Relaxed surfaces of RbScI3 (P63/mmc)

Miller indices refer to the conventional cell with roughly a = 8.5 Å, c = 6.7 Å. A slab's termination, or an adsorbate's site, needn't be the most stable one. Unless it was free, the lattice is the bulk crystal's, which may come from another functional.

A (10-10) slab (12 I, 4 Rb and 4 Sc atoms), relaxed in r2SCAN+rVV10:
20
Lattice="6.553 0 0 0 8.2691 0 0 0 27.9822" pbc="T T F"
I 1.638 4.135 7.92
Rb 1.637 0 8.634
I 4.914 1.962 9.184
I 4.914 6.307 9.184
Sc 3.286 4.135 10.349
Sc 6.543 4.135 10.349
I 1.638 2.045 11.695
I 1.638 6.225 11.695
Rb 4.914 0 12.819
I 4.914 4.135 12.829
I 1.638 0 15.153
Rb 1.638 4.135 15.163
I 4.914 2.09 16.288
I 4.914 6.179 16.288
Sc 0.01 0 17.633
Sc 3.266 0 17.633
I 1.638 2.173 18.798
I 1.638 6.096 18.798
Rb 4.913 4.135 19.348
I 4.914 0 20.062

A (10-11) slab (36 I, 12 Rb and 12 Sc atoms), relaxed in r2SCAN+rVV10 with the first 26 atoms held:
60
Lattice="10.5508 0 0 4.07 15.216 0 0 0 30.4043" pbc="T T F"
I 1.857 2.969 12.784
I 10.739 6.89 12.785
I 9.167 10.577 12.784
I 7.498 14.498 12.785
Sc 9.721 4.141 13.164
Sc 6.481 11.749 13.164
I 8.704 1.392 13.542
I 7.034 5.313 13.543
I 5.463 9 13.542
I 3.794 12.921 13.543
I 5 2.128 15.129
I 12.31 9.736 15.129
Rb 3.428 5.957 15.179
Rb 10.739 13.565 15.179
Sc 7.686 3.274 15.581
Sc 4.446 10.882 15.581
Rb 1.393 0.591 15.983
I 10.373 4.42 16.033
Rb 8.704 8.199 15.983
I 7.133 12.028 16.033
I 8.338 1.235 17.619
I 6.669 5.157 17.62
I 5.098 8.843 17.619
I 3.428 12.765 17.62
Sc 5.651 2.408 17.998
Sc 12.962 10.016 17.998
I 5.919 4.985 7.981
I 13.23 12.593 7.981
I 11.37 6.959 8.525
I 8.13 14.567 8.525
I 1.977 2.888 8.602
Sc 3.232 5.406 8.647
I 9.287 10.496 8.602
Sc 10.542 13.014 8.647
I 9.033 3.829 10.332
I 5.793 11.437 10.332
Rb 7.654 7.471 10.382
Rb 4.413 15.079 10.382
Sc 11.756 4.932 10.712
Sc 8.516 12.54 10.712
Rb 5.353 2.439 10.96
Rb 12.664 10.047 10.96
I 3.79 6.462 11.236
I 11.1 14.07 11.236
I 2.924 3.577 18.06
I 10.235 11.185 18.06
I 11.89 7.318 18.653
I 8.65 14.926 18.653
Rb 10.006 4.035 19.824
Rb 6.766 11.643 19.824
I 0.982 0.457 20.321
Sc 3.51 1.963 20.327
I 8.293 8.065 20.321
Sc 10.82 9.571 20.327
Rb 4.648 6.457 20.464
Rb 11.958 14.065 20.464
I 6.327 2.566 20.935
I 3.087 10.174 20.935
I 2.507 3.987 22.11
I 9.817 11.595 22.11

A (21-32) slab (36 I, 12 Rb and 12 Sc atoms), relaxed in r2SCAN+rVV10 with the first 24 atoms held:
60
Lattice="10.5508 0 0 -2.4108 17.6254 0 0 0 29.1351" pbc="T T F"
I 7.864 12.663 12.124
I 3.892 3.805 12.187
I 1.857 0.307 12.838
I 5.829 9.165 12.775
I 6.293 16.208 13.134
Rb 2.223 7.452 13.175
Sc 9.721 1.33 13.524
Sc 8.516 10.143 13.524
I 0.188 4.078 13.915
Rb 4.258 12.833 13.874
I 7.034 2.354 14.21
I 0.652 11.121 14.273
I 9.167 7.623 14.925
I 2.589 16.481 14.862
I 5.463 5.899 15.22
Rb -1.017 14.769 15.261
Sc 6.481 8.646 15.611
Sc 5.275 17.459 15.611
Rb 3.428 2.524 15.96
I 7.498 11.394 16.001
I 3.794 9.67 16.297
I 10.373 0.812 16.36
I 1.759 6.172 16.948
I 5.927 14.939 17.012
I 1.313 15.811 8.192
I -0.669 12.25 8.578
I 2.46 1.965 8.859
I 4.684 6.846 9.473
Rb 6.312 10.639 9.459
Sc 1.899 13.345 9.503
Sc 2.873 4.649 9.689
I 4.749 14.067 9.754
I 0.155 5.329 9.855
Rb -1.957 15.816 9.98
I 2.649 10.664 10.523
I 9.055 1.7 10.648
I -1.082 8.921 11.025
Rb 3.066 17.489 11.068
Sc 1.138 2.914 11.374
Sc 0.008 11.656 11.391
Rb 7.48 5.626 11.948
I 1.089 14.33 12.058
I 2.151 13.273 17.078
Rb 8.721 4.353 17.186
Sc 3.232 15.946 17.744
Sc 4.512 7.063 17.761
I 6.734 1.055 18.111
Rb 0.173 10.115 18.066
I 7.147 8.276 18.487
I 0.592 16.94 18.613
Rb 5.198 11.787 19.155
I 5.493 4.646 19.278
Sc 2.776 5.328 19.446
I -1.508 13.537 19.381
Sc 1.341 14.258 19.632
I 0.961 3.134 19.665
Rb 7.479 16.966 19.676
I 3.19 8.012 20.277
I 3.91 15.352 20.557
I 1.928 11.791 20.943

A (11-20) slab (24 I, 8 Rb and 8 Sc atoms), relaxed in r2SCAN+rVV10 with the first 16 atoms held:
40
Lattice="6.553 0 0 0 14.323 0 0 0 32.5632" pbc="T T F"
Sc 0 0 14.214
Sc 3.276 0 14.214
I 1.638 2.46 14.214
Rb 4.915 4.772 14.214
Rb 1.638 9.551 14.214
I 4.915 11.863 14.214
I 1.638 5.93 16.219
I 4.915 8.393 16.219
I 4.915 1.232 16.344
I 1.638 13.091 16.344
Rb 1.638 2.39 18.349
I 4.915 4.701 18.349
Sc 0 7.162 18.349
Sc 3.276 7.162 18.349
I 1.638 9.622 18.349
Rb 4.915 11.933 18.349
I 1.638 5.786 8.053
I 4.915 8.537 8.053
Sc 0 7.162 10.024
Sc 3.276 7.162 10.024
I 4.915 4.688 10.21
I 1.638 9.635 10.21
Rb 1.639 2.817 10.545
Rb 4.914 11.506 10.545
I 4.915 1.158 12
I 1.638 13.165 12
I 1.638 6.035 12.264
I 4.915 8.288 12.264
I 4.915 1.127 20.299
I 1.638 13.197 20.299
I 1.638 6.004 20.564
I 4.915 8.319 20.564
Rb 4.915 4.344 22.018
Rb 1.638 9.979 22.018
I 1.638 2.474 22.353
I 4.915 11.849 22.353
Sc 0 0 22.539
Sc 3.276 0 22.539
I 4.915 1.375 24.51
I 1.638 12.948 24.51

A (11-22) slab (24 I, 8 Rb and 8 Sc atoms), relaxed in r2SCAN+rVV10 with the first 16 atoms held:
40
Lattice="10.5508 0 0 0 14.323 0 0 0 26.1717" pbc="T T F"
Sc 4.446 0 11.802
I 7.133 1.232 11.841
I 1.857 5.93 11.841
Sc 9.721 7.162 11.802
I 7.034 8.393 11.763
I 1.759 13.091 11.763
I 3.428 2.46 13.086
I 8.704 4.701 13.086
Rb 3.428 9.551 13.086
Rb 8.704 11.933 13.086
I 10.275 1.232 14.331
I 5 5.93 14.331
Sc 2.411 0 14.37
Sc 7.686 7.162 14.37
I 10.373 8.393 14.409
I 5.098 13.091 14.409
I 2.158 4.531 8.038
Rb 2.194 11.806 8.432
I 3.598 8.35 8.701
I 9.278 13.585 8.83
I 4.042 0.99 8.981
I 8.989 5.884 9.189
Sc 1.162 6.915 9.282
Sc 6.551 14.017 9.575
Rb 5.239 5.258 10.274
I 0.09 9.518 10.314
I 5.285 11.669 10.46
Rb 0.349 2.459 10.553
Rb 1.232 4.706 15.619
I 6.848 9.816 15.713
Rb 6.893 1.904 15.899
I 1.491 11.967 15.857
Sc 5.58 7.469 16.597
Sc 0.42 0.248 16.889
I 3.143 1.278 16.983
I 8.089 6.172 17.192
I 2.853 7.9 17.339
I 8.536 13.135 17.472
Rb 9.938 9.68 17.74
I 9.975 2.632 18.132

A (20-21) slab (48 I, 16 Rb and 16 Sc atoms), relaxed in r2SCAN+rVV10 with the first 22 atoms held:
80
Lattice="15.4966 0 0 -4.4124 15.9392 0 0 0 28.565" pbc="T T F"
Sc 9.39 2.6 12.957
Sc 7.183 10.569 12.957
I 4.097 3.346 14.236
I 3.027 7.208 14.234
I 1.89 11.316 14.236
I 0.821 15.177 14.234
I 11.912 3.3 14.331
Rb 10.775 7.271 14.265
I 9.705 11.269 14.331
Rb 8.569 15.241 14.265
Sc 6.619 1.833 14.528
Sc 4.412 9.802 14.528
I 1.326 0.366 14.726
I -0.881 8.335 14.726
I 9.141 0.319 14.821
Rb 0.256 4.364 14.791
I 8.004 4.427 14.822
I 6.934 8.289 14.821
Rb -1.95 12.334 14.791
I 5.798 12.397 14.822
Sc 3.848 1.066 16.099
Sc 1.641 9.035 16.099
I 0.976 2.405 7.879
I -0.17 6.374 7.86
I -1.23 10.374 7.879
I -2.376 14.343 7.86
I 12.396 3.374 8.357
I 10.189 11.343 8.357
Rb 8.347 2.313 8.467
I 4.903 3.599 8.464
Sc 2.318 4.944 8.482
I 3.791 7.446 8.485
Rb 6.141 10.282 8.467
I 2.696 11.568 8.464
Sc 0.112 12.913 8.482
I 1.584 15.416 8.485
Rb 11.829 7.559 8.887
Rb 9.623 15.529 8.887
Sc -0.515 4.138 9.733
Sc -2.721 12.107 9.733
Rb 3.261 0.925 10.653
Rb 1.055 8.895 10.653
I 10.681 0.733 10.986
I 9.562 4.862 10.978
I 8.474 8.703 10.986
I 7.356 12.832 10.978
Sc 12.106 3.34 11.328
I 1.908 4.787 11.294
Sc 9.9 11.31 11.328
I -0.299 12.757 11.294
I 6.825 1.913 11.636
Rb 5.612 5.843 11.557
I 4.618 9.882 11.636
Rb 3.406 13.813 11.557
I 14.64 1.857 11.652
I 13.532 5.914 11.654
I 12.434 9.826 11.652
I 11.326 13.883 11.654
Rb 4.999 5.648 17.081
Rb 2.793 13.618 17.081
I 13.822 1.656 17.278
I 12.974 5.513 17.327
I 11.615 9.626 17.278
I 10.768 13.483 17.327
I 6.394 1.806 17.498
Rb 10.099 2.889 17.516
I 4.188 9.776 17.498
Rb 7.892 10.858 17.516
Sc 0.975 0.232 17.685
Sc -1.232 8.202 17.685
I 2.332 2.842 17.897
I 1.341 6.784 17.947
I 0.126 10.812 17.897
I -0.865 14.753 17.947
I 8.89 6.431 18.592
I 6.683 14.401 18.592
Sc 11.593 7.359 18.934
Sc 9.387 15.328 18.934
I 0.411 0.103 20.615
I -1.795 8.072 20.615

A (11-22) slab (24 I, 8 Rb and 8 Sc atoms), relaxed in r2SCAN+rVV10 with the first 20 atoms held:
40
Lattice="10.5508 0 0 0 14.323 0 0 0 24.9265" pbc="T T F"
I 10.275 1.232 10.518
I 5 5.93 10.518
Sc 2.411 0 10.557
Sc 7.686 7.162 10.557
I 10.373 8.393 10.596
I 5.098 13.091 10.596
Rb 6.669 2.39 11.841
Rb 1.393 4.772 11.841
I 6.669 9.622 11.841
I 1.393 11.863 11.841
Sc 0.376 0 13.125
Sc 5.651 7.162 13.125
I 2.965 8.393 13.086
I 8.24 13.091 13.086
I 3.063 1.232 13.164
I 8.338 5.93 13.164
I 9.909 2.46 14.409
I 4.634 4.701 14.409
Rb 9.909 9.551 14.409
Rb 4.634 11.933 14.409
I 7.054 0.456 7.442
I 1.779 6.706 7.442
I 7.287 8.578 7.886
I 2.012 12.907 7.886
Sc 4.38 0.171 8.25
Sc 9.655 6.99 8.25
I 3.242 2.558 9.17
I 8.517 4.604 9.17
Rb 3.515 9.33 9.446
Rb 8.791 12.154 9.446
Sc 3.535 7.3 15.621
Sc 8.81 14.184 15.621
I 6.338 8.066 15.907
I 1.062 13.418 15.907
I 6.384 1.376 16.261
I 1.109 5.785 16.261
Rb 2.62 2.425 16.456
Rb 7.895 4.737 16.456
I 2.613 9.681 16.856
I 7.889 11.803 16.856

A (11-21) slab (36 I, 12 Rb and 12 Sc atoms, net moment 0.6 μB), relaxed in r2SCAN+rVV10 with the first 22 atoms held:
60
Lattice="14.323 0 0 0 15.4966 0 0 0 28.2443" pbc="T T F"
Sc 0 6.672 12.374
Sc 7.162 14.42 12.374
I 4.701 0.309 13.248
Rb 11.933 0.309 13.248
I 5.93 4.216 13.195
Rb 4.772 8.057 13.248
I 11.863 8.057 13.248
I 13.091 11.965 13.195
I 13.091 4.15 13.301
I 5.93 11.898 13.301
Sc 7.162 1.694 14.122
Sc 0 9.443 14.122
I 8.393 6.987 14.943
I 1.232 14.736 14.943
Rb 2.39 3.08 14.996
I 9.622 3.08 14.996
I 1.232 6.921 15.049
I 2.46 10.828 14.996
Rb 9.551 10.828 14.996
I 8.393 14.669 15.049
Sc 7.162 4.466 15.87
Sc 0 12.214 15.87
I 8.282 10.957 7.91
Sc 7.077 8.793 9.195
I 6.791 5.956 9.257
I 13.155 6.283 9.694
I 4.643 10.04 9.821
I 5.759 14.06 9.773
I 11.944 2.309 9.885
Rb 4.822 2.485 10.172
Sc 7.129 11.537 10.572
Sc 14.222 3.807 10.737
I 1.394 1.305 11.144
Rb 9.854 5.074 11.333
I 8.288 1.464 11.42
I 2.425 5.233 11.391
I 1.236 9.185 11.512
I 9.537 13.006 11.473
I 8.36 9.066 11.677
Rb 2.552 12.923 11.691
Rb 4.57 13.683 16.368
Rb 11.82 6.03 16.53
I 12.921 1.901 16.613
I 11.794 13.505 16.819
I 6.021 1.896 16.863
I 13.194 9.581 16.855
I 4.8 5.844 17.02
I 5.877 9.838 17.174
Sc 7.319 7.3 17.541
Sc 0.044 14.939 17.634
Rb 2.466 8.607 17.945
Rb 9.653 1.147 18.02
I 8.544 4.813 18.541
I 9.61 8.839 18.588
I 0.631 4.91 18.692
I 1.157 12.323 18.651
I 2.606 0.574 18.809
Sc 0.231 2.086 18.934
Rb 12.01 11.417 19.678
I 12.924 0.053 20.255

A (30-31) slab (60 I, 20 Rb and 20 Sc atoms), relaxed in r2SCAN+rVV10 with the first 38 atoms held:
100
Lattice="16.5386 0 0 4.1344 20.9227 0 0 0 28.3735" pbc="T T F"
I 8.268 12.872 12.436
I 16.537 12.872 12.436
I 2.132 9.372 12.472
I 6.139 9.372 12.47
I 10.401 9.372 12.472
I 14.408 9.372 12.47
Rb 4.138 12.847 12.506
Rb 12.407 12.847 12.506
Sc 8.27 7.412 13.065
Sc 16.539 7.412 13.065
Rb 4.133 1.978 13.625
Rb 12.402 1.978 13.625
I 8.272 1.952 13.695
I 16.541 1.952 13.695
I 2.131 5.452 13.66
I 6.138 5.452 13.659
I 10.401 5.452 13.66
I 14.408 5.452 13.659
Sc 8.27 10.491 14.187
Sc 16.539 10.491 14.187
I 6.139 15.53 14.713
I 10.401 15.529 14.714
I 14.408 15.53 14.713
I 18.671 15.529 14.714
Rb 4.138 19.004 14.749
I 8.268 19.029 14.679
Rb 12.407 19.004 14.749
I 16.537 19.029 14.679
Sc 8.27 13.569 15.308
Sc 16.539 13.569 15.308
Rb 4.133 8.135 15.868
I 8.272 8.109 15.938
Rb 12.402 8.135 15.868
I 16.541 8.109 15.938
I 6.138 11.609 15.902
I 10.401 11.609 15.903
I 14.408 11.609 15.902
I 18.67 11.609 15.903
I 8.27 0.095 8.009
I 16.539 0.095 8.009
Sc 3.979 19.063 9.987
Sc 12.249 19.063 9.987
I 6.18 3.111 10.232
I 14.45 3.111 10.232
I 8.315 6.675 10.203
I 16.584 6.675 10.203
I 2.143 3.007 10.318
I 10.413 3.007 10.318
Rb 4.122 6.32 10.715
Rb 12.392 6.32 10.715
I 3.776 16.254 10.696
I 12.046 16.254 10.696
Sc 8.234 1.096 10.832
Sc 16.504 1.096 10.832
I 10.113 20.132 11.467
I 18.382 20.132 11.467
I 6.156 19.888 11.556
I 14.425 19.888 11.556
Rb 8.379 16.736 11.821
Rb 16.648 16.736 11.821
Sc 8.278 4.282 11.895
Sc 16.548 4.282 11.895
Sc 8.268 16.68 16.508
Sc 16.538 16.68 16.508
I 4.197 4.349 16.839
I 12.466 4.349 16.839
I 2.082 0.885 16.938
I 10.352 0.885 16.938
I 6.247 0.822 16.962
I 14.516 0.822 16.962
Rb 8.358 4.679 17.481
Rb 16.627 4.679 17.481
Rb 4.141 14.6 17.618
Rb 12.411 14.6 17.618
Sc 8.276 19.768 17.602
Sc 16.545 19.768 17.602
I 6.09 17.827 18.136
I 14.359 17.827 18.136
I 8.236 14.217 18.238
I 16.505 14.217 18.238
I 10.403 17.791 18.194
I 18.672 17.791 18.194
Sc 4.175 2.079 18.726
Sc 12.444 2.079 18.726
Rb 8.308 10.197 18.778
Rb 16.578 10.197 18.778
I 2.279 7.332 19.192
I 10.548 7.332 19.192
I 6.268 7.229 19.359
I 14.538 7.229 19.359
Sc 4.226 5.186 19.551
Sc 12.496 5.186 19.551
Rb 0.07 0.048 19.873
Rb 8.34 0.048 19.873
I 6.257 3.249 20.429
I 14.527 3.249 20.429
I 2.126 3.35 20.424
I 10.395 3.35 20.424
I 8.225 20.569 20.425
I 16.494 20.569 20.425

A (10-12) slab (24 I, 8 Rb and 8 Sc atoms, net moment 2 μB), relaxed in r2SCAN+rVV10 with the first 16 atoms held:
40
Lattice="8.2691 0 0 0 15.7509 0 0 0 27.8179" pbc="T T F"
Sc 4.135 3.786 11.907
Sc 0 11.661 11.907
Rb 0 0.931 12.402
I 4.135 0.867 12.373
I 2.13 9.86 12.884
I 6.139 9.86 12.884
I 2.005 4.224 13.909
I 6.264 4.224 13.909
I 0 13.217 14.42
Rb 4.135 13.153 14.391
Sc 4.135 2.423 14.886
Sc 0 10.298 14.886
I 0 7.379 15.352
Rb 4.135 7.443 15.382
I 2.005 0.621 15.864
I 6.264 0.621 15.864
I 0.463 15.56 7.779
I 6.185 7.141 8.178
Rb 3.994 0.249 8.813
Sc 4.606 5.106 9.333
I 0.315 10.282 9.266
Sc 0.225 13.189 9.266
I 2.224 3.452 9.582
I 6.353 2.93 9.786
Rb 4.227 9.99 9.759
I 6.014 13.25 10.602
I 2.347 13.375 11.091
I 3.64 6.739 11.447
Rb 8.059 6.691 11.526
I 6.247 10.66 16.973
I 2 11.009 16.97
I 4.412 3.867 17.463
Sc 3.961 1.033 17.831
Sc 0.192 8.814 17.763
Rb 0.475 4.399 17.983
Rb 0.076 14.105 18.243
I 2.471 7.408 18.664
I 4.565 14.151 18.687
I 6.62 7.209 19.13
I 1.867 1.435 19.749
